Relaxed point defects in ZnSe (P63mc)

Each is one defect in a periodic cell, named by the atoms that it adds and removes. Nearby atoms may have rearranged, and its site needn't be the most stable one. Unless it was free, the lattice is the bulk crystal's, which may come from another functional.

N in place of one Se atom (NSe23Zn24, charge +1), relaxed in r2SCAN:
48
Lattice="8.0005 0 -6.5698 -4.0003 6.9287 -6.5698 4.0003 6.9287 6.5698" pbc="T T T"
Zn 5.918 8.538 -9.985
Zn 3.989 4.687 -9.824
Zn 1.537 7.778 -9.672
Se 5.981 8.158 -7.467
Se 3.963 4.602 -7.371
Se 2.049 8.045 -7.375
Zn 5.944 5.843 -6.621
Zn 7.999 9.221 -6.554
Zn 4.01 2.291 -6.53
Zn 1.966 5.728 -6.532
Zn -2.049 5.811 -6.498
Zn 0.054 9.201 -6.542
Zn 4.051 9.246 -6.5
N 8.814 3.091 -4.254
Se 5.934 12.628 -4.152
Se 3.946 2.308 -4.068
Se 1.999 5.717 -4.089
Se 5.978 5.776 -4.137
Se -2.113 6.012 -4.061
Se 0.2 9.093 -4.104
Se 8.019 9.255 -4.052
Se 4.02 9.194 -4.049
Zn 4.01 4.623 -3.261
Zn -0.107 4.754 -3.328
Zn 0.086 11.344 -3.26
Zn 3.903 11.507 -3.253
Zn 1.917 1.207 -3.157
Zn 7.654 4.323 -3.184
Zn 2.101 7.952 -3.159
Zn 6.036 8.067 -3.208
Zn 10.026 8.68 -2.88
Se -0.103 4.647 -0.883
Se 4.037 4.577 -0.829
Se 7.931 4.607 -0.797
Se 5.999 8.09 -0.765
Se -0.011 11.537 -0.809
Se 3.939 11.554 -0.791
Se 1.976 1.213 -0.721
Se 1.999 7.985 -0.7
Se 10.159 8.196 -0.543
Zn 1.958 5.614 -0.071
Zn 9.97 5.779 -0.084
Zn 3.966 9.236 0.017
Zn 5.959 5.792 0.065
Zn 0.276 2.608 0.442
Se 1.842 4.823 2.294
Se 5.918 5.825 2.521
Se 3.98 9.309 2.488

N in place of one Se atom (NSe23Zn24, atomic moments summing to 0.7 μB), loosely relaxed in r2SCAN:
48
Lattice="8.0005 0 -6.5698 -4.0003 6.9287 -6.5698 4.0003 6.9287 6.5698" pbc="T T T"
Zn 5.718 8.32 -9.964
Zn 4.039 4.626 -9.806
Zn 1.664 7.895 -9.691
Se 5.962 8.104 -7.437
Se 3.996 4.621 -7.349
Se 2.007 8.085 -7.335
Zn 6.01 5.804 -6.55
Zn 7.956 9.238 -6.553
Zn 1.987 5.745 -6.518
Zn -2.022 5.799 -6.497
Zn 4.044 9.272 -6.515
Zn 8.039 2.346 -6.121
N 8.351 2.53 -4.2
Se 3.983 2.36 -4.076
Se 6.073 5.72 -4.087
Se 1.99 5.779 -4.06
Se 3.998 9.212 -4.062
Se 8.012 9.244 -4.073
Se -0.051 9.266 -4.08
Se 6.012 12.681 -4.112
Se -2.024 5.882 -4.041
Zn 8.065 4.294 -3.413
Zn 6.034 8.04 -3.259
Zn 1.947 8.093 -3.251
Zn 0.031 11.572 -3.265
Zn 1.956 1.195 -3.201
Zn -0.032 4.663 -3.195
Zn 4.032 4.687 -3.232
Zn 10.008 8.085 -3.187
Zn 3.99 11.522 -3.237
Se 7.989 4.595 -0.879
Se 3.977 4.639 -0.78
Se 1.977 8.1 -0.794
Se 5.994 8.073 -0.794
Se -0.001 11.556 -0.794
Se 3.974 11.555 -0.78
Se 1.956 1.188 -0.74
Se -0.003 4.581 -0.734
Se 10.073 8.139 -0.697
Zn 3.977 2.323 0.039
Zn 6.009 5.749 0.017
Zn 9.97 5.78 -0.043
Zn 3.985 9.235 0.035
Zn 8.001 9.223 0.012
Zn 1.968 5.8 0.059
Se 2.003 5.765 2.519
Se 6.032 5.816 2.491
Se 3.977 9.276 2.502

N in place of one Se atom (NSe47Zn48, charge -1), relaxed in r2SCAN:
96
Lattice="0 0 13.1396 12.0008 6.9287 0 0 13.8573 0" pbc="T T T"
Zn 6 5.768 0.022
Zn 4.002 9.24 0.04
Zn 6.002 12.694 0.021
Zn 7.991 16.173 0.03
Zn 11.999 16.155 0.023
Zn 3.969 2.302 0.063
Zn 1.983 5.753 0.071
Zn 10.012 5.796 0.055
Zn 8.027 9.231 0.072
Zn 1.987 12.726 0.068
Zn 10.012 12.682 0.061
Zn 11.999 9.234 0.531
Se 3.901 2.3 2.513
Se 1.938 5.692 2.513
Se 6.007 5.78 2.484
Se 10.038 5.862 2.507
Se 3.994 9.239 2.503
Se 8.097 9.228 2.514
N 11.998 9.236 2.5
Se 10.058 12.62 2.511
Se 5.988 12.71 2.484
Se 1.955 12.793 2.512
Se 7.999 16.161 2.497
Se 11.998 16.158 2.486
Zn 1.603 1.384 3.158
Zn 10.394 8.304 3.158
Zn 11.997 11.091 3.164
Zn 3.991 4.615 3.291
Zn 8.042 4.653 3.296
Zn 1.982 8.019 3.301
Zn 6.054 8.106 3.3
Zn 8.003 11.546 3.291
Zn 3.948 11.589 3.299
Zn 10.012 14.947 3.302
Zn 5.938 15.034 3.303
Zn 11.996 18.489 3.297
Se 1.953 1.177 5.69
Se 10.044 8.108 5.692
Se 11.997 11.496 5.696
Se 4 4.615 5.77
Se 8.014 4.628 5.766
Se 1.999 8.061 5.773
Se 6.016 8.088 5.773
Se -0.001 11.54 5.774
Se 7.994 11.543 5.769
Se 3.981 11.558 5.77
Se 5.985 15.017 5.775
Se 9.995 14.988 5.774
Zn 0.001 2.305 6.647
Zn 3.948 2.29 6.579
Zn 1.963 5.73 6.581
Zn 6 5.767 6.59
Zn 10.016 5.825 6.575
Zn -0.001 9.224 6.59
Zn 4.004 9.24 6.583
Zn 8.052 9.22 6.582
Zn 5.998 12.696 6.589
Zn 10.031 12.657 6.581
Zn 1.982 12.752 6.58
Zn 7.995 16.171 6.59
Se -0.001 2.312 9.094
Se 3.978 2.301 9.058
Se 1.976 5.762 9.061
Se 5.997 5.777 9.058
Se 10.008 5.805 9.055
Se 0 9.243 9.056
Se 3.996 9.245 9.052
Se 8.02 9.231 9.062
Se 1.995 12.731 9.059
Se 5.999 12.707 9.056
Se 10.024 12.69 9.061
Se 8.001 16.171 9.058
Zn 3.993 4.616 9.882
Zn 8.011 4.632 9.877
Zn 1.993 8.075 9.883
Zn 6.002 8.098 9.885
Zn 8.004 11.547 9.878
Zn 3.989 11.558 9.885
Zn 5.991 15.026 9.886
Zn 10.007 15.003 9.884
Zn 12 18.491 9.885
Zn 1.977 1.168 9.965
Zn -0.001 4.598 9.973
Zn 10.021 8.098 9.966
Se 3.996 4.615 12.342
Se 8.013 4.626 12.339
Se 2.003 8.067 12.347
Se 6.012 8.092 12.349
Se 0 11.545 12.343
Se 8.003 11.543 12.338
Se 3.983 11.554 12.348
Se 9.991 14.996 12.347
Se 1.93 1.188 12.425
Se 0 4.549 12.432
Se 10.063 8.119 12.425
Se 5.983 15.019 12.351
